Relaxed structures from a DFT study of the aqueous cleavage of the Si-N bond of Si(OSi(OH)3)(OH)2-NHSiH3 (a cluster model of nitride with silica on it) by acid hydrolysis with H3O⁺; 3 further explicit waters

They can include metastable forms and fragments. Learned potentials proposed many of the starting structures.

The reactants' complex (18 H, 1 N, 10 O and 3 Si atoms, charge +1, singlet), relaxed in B3LYP-D4 in a continuum of water:
32
pbc="F F F"
O 1.912 -1.398 2.222
Si 1.738 -0.612 0.816
O 1.709 -1.639 -0.443
O 2.988 0.424 0.576
O 0.353 0.26 0.83
Si -1.222 0.561 0.748
O -2.062 -0.146 1.929
O -1.592 2.114 0.618
N -1.745 -0.26 -0.809
Si -2.195 -2.043 -0.724
O -0.107 3.56 -0.974
O -0.554 -1.872 3.351
O 2.04 1.969 -1.667
O 0.532 -0.186 -2.444
H 1.081 -1.638 2.701
H 1.35 -1.275 -1.288
H 3.249 1.018 1.298
H -1.586 -0.798 2.512
H -1.049 2.697 -0.005
H -0.959 -0.155 -1.508
H -1.205 -2.657 0.178
H -3.568 -2.095 -0.194
H -2.094 -2.548 -2.106
H -2.531 0.265 -1.222
H -0.557 3.776 -1.805
H 0.68 3.023 -1.236
H -0.578 -1.721 4.311
H -0.842 -2.793 3.235
H 2.526 1.571 -0.914
H 2.718 2.362 -2.239
H 1.069 0.64 -2.36
H 0.498 -0.403 -3.388

The products' complex (18 H, 1 N, 10 O and 3 Si atoms, charge +1, singlet), relaxed in B3LYP-D4 in a continuum of water:
32
pbc="F F F"
O -3.963 -0.439 -0.671
Si -2.396 -0.412 -0.214
O -1.367 -0.523 -1.487
O -2.22 -1.71 0.741
O -2.063 0.974 0.59
Si -0.867 1.887 1.22
O 0.379 1.963 0.151
O -1.545 3.346 1.497
N 1.443 -0.612 -0.671
Si 2.694 -0.568 -1.999
O 2.077 -2.385 1.459
O -0.455 1.867 -2.454
O -0.238 -1.443 2.567
O -0.295 1.265 2.606
H -4.254 0.129 -1.4
H -1.118 0.314 -1.953
H -1.5 -1.687 1.424
H 0.14 2.093 -0.8
H 0.502 -0.88 -1.021
H 1.695 -1.279 0.095
H 3.949 -0.142 -1.353
H 2.199 0.409 -2.987
H 2.762 -1.939 -2.535
H 2.107 -3.332 1.247
H -0.998 4.068 1.839
H 2.904 -2.203 1.934
H 0.231 1.813 -3.139
H 1.298 0.321 -0.234
H -0.417 -1.863 3.422
H 0.612 -1.832 2.244
H -0.202 0.278 2.661
H -1.094 2.522 -2.778

An intermediate (18 H, 1 N, 10 O and 3 Si atoms, charge +1, singlet), relaxed in B3LYP-D4 in a continuum of water:
32
pbc="F F F"
O -2.637 -0.367 -0.843
Si -1.287 0.259 -1.503
O -1.753 1.541 -2.409
O -0.569 -0.827 -2.483
O -0.24 0.744 -0.356
Si 0.646 0.633 1.018
O 0.388 1.735 2.218
O 1.823 -0.533 1.074
N 1.961 1.854 0.262
Si 2.416 1.629 -1.48
O -0.724 -2.9 0.784
O -3.066 0.357 1.799
O 1.197 -2.403 -1.112
O -0.567 -0.551 1.833
H -2.899 -0.082 0.062
H -1.072 2.018 -2.908
H 0.081 -1.448 -2.072
H -0.19 1.478 2.952
H 1.673 -1.297 1.65
H 1.593 2.807 0.385
H 2.532 0.184 -1.735
H 1.358 2.26 -2.29
H 3.712 2.311 -1.675
H -0.064 -2.875 0.049
H 2.8 1.827 0.856
H -1.585 -3.006 0.35
H -3.192 1.3 1.995
H -3.739 -0.111 2.32
H 1.747 -1.814 -0.56
H 1.806 -3.023 -1.542
H -0.645 -1.489 1.428
H -1.502 -0.211 1.933

An intermediate (18 H, 1 N, 10 O and 3 Si atoms, charge +1, singlet), relaxed in B3LYP-D4 in a continuum of water:
32
pbc="F F F"
O -2.522 -0.996 0.938
Si -1.128 -0.448 1.648
O -1.428 0.187 3.119
O -0.063 -1.638 1.941
O -0.572 0.632 0.594
Si 0.393 1.225 -0.606
O 1.348 0.129 -1.448
O 0.649 2.865 -0.71
N 1.92 1.269 0.698
Si 1.836 2.521 1.998
O -0.939 1.188 -1.757
O -0.852 -2.884 -2.14
O -2.366 -0.879 -1.704
O 1.174 -2.407 -0.349
H -3.032 -1.7 1.367
H -2.112 0.866 3.212
H 0.426 -2.01 1.162
H 0.973 -0.154 -2.296
H 0.002 3.359 -1.234
H 2.777 1.41 0.151
H 2.549 1.979 3.176
H 2.514 3.729 1.492
H 0.423 2.773 2.33
H 2.029 0.33 1.101
H -0.763 1.52 -2.65
H -0.471 -2.906 -3.032
H -1.753 -1.681 -1.931
H -0.082 -2.8 -1.523
H -2.569 -0.968 -0.726
H -1.787 -0.006 -1.788
H 1.46 -1.541 -0.723
H 1.966 -2.965 -0.313
